Relaxed structures from a DFT study of gaseous pyrrolidine

They can include metastable forms and fragments. An ion may have rearranged or come apart. Learned potentials proposed many of the starting structures.

The neutral form of the molecule with SMILES C1CCNC1 (4 C, 9 H and 1 N atoms, singlet), relaxed in ωB97X-D3(BJ):
14
pbc="F F F"
C 0.339 1.09 -0.31
C -1.072 0.461 -0.196
C -0.799 -1.029 0.114
N 0.548 -1.102 0.688
C 1.303 -0.093 -0.061
H 0.481 1.871 0.455
H 0.513 1.564 -1.288
H -1.665 0.587 -1.115
H -1.644 0.928 0.621
H -1.538 -1.481 0.792
H -0.804 -1.619 -0.819
H 0.506 -0.825 1.664
H 1.611 -0.541 -1.022
H 2.219 0.19 0.478

The cation of the molecule with SMILES C1CCNC1 (4 C, 9 H and 1 N atoms, charge +1, doublet), relaxed in ωB97X-D3(BJ):
14
pbc="F F F"
C 0.68 0.848 -0.541
C -0.806 0.895 -0.151
C -1.165 -0.579 0.06
N 0.085 -1.173 0.467
C 1.229 -0.314 0.293
H 1.21 1.786 -0.333
H 0.8 0.623 -1.613
H -1.437 1.364 -0.917
H -0.95 1.45 0.79
H -1.951 -0.809 0.8
H -1.464 -1.087 -0.883
H 0.153 -2.118 0.843
H 2.072 -0.887 -0.129
H 1.544 0.002 1.313

The neutral form of the molecule with SMILES [CH]1CCCN1 (4 C, 8 H and 1 N atoms, doublet), relaxed in ωB97X-D3(BJ):
13
pbc="F F F"
C -1.271 0.504 0.091
C 0.019 1.225 -0.192
C 1.091 0.146 0.076
C 0.334 -1.171 -0.118
N -0.99 -0.834 0.404
H -2.171 0.962 0.508
H 0.167 2.121 0.435
H 0.066 1.571 -1.243
H 1.437 0.214 1.12
H 1.971 0.23 -0.58
H 0.296 -1.445 -1.191
H 0.776 -2.013 0.438
H -1.725 -1.509 0.25

The anion of the molecule with SMILES [CH]1CCCN1 (4 C, 8 H and 1 N atoms, charge -1, singlet), relaxed in ωB97X-D3(BJ):
13
pbc="F F F"
C -1.458 0.49 -0.039
C -0.141 1.091 -0.553
C 1.009 0.228 0.048
C 0.286 -1.083 0.462
N -1.13 -0.962 0.055
H -1.599 0.84 1.012
H -0.032 2.163 -0.296
H -0.078 1.029 -1.662
H 1.455 0.725 0.929
H 1.834 0.038 -0.668
H 0.757 -1.985 0.02
H 0.328 -1.206 1.561
H -1.23 -1.368 -0.869
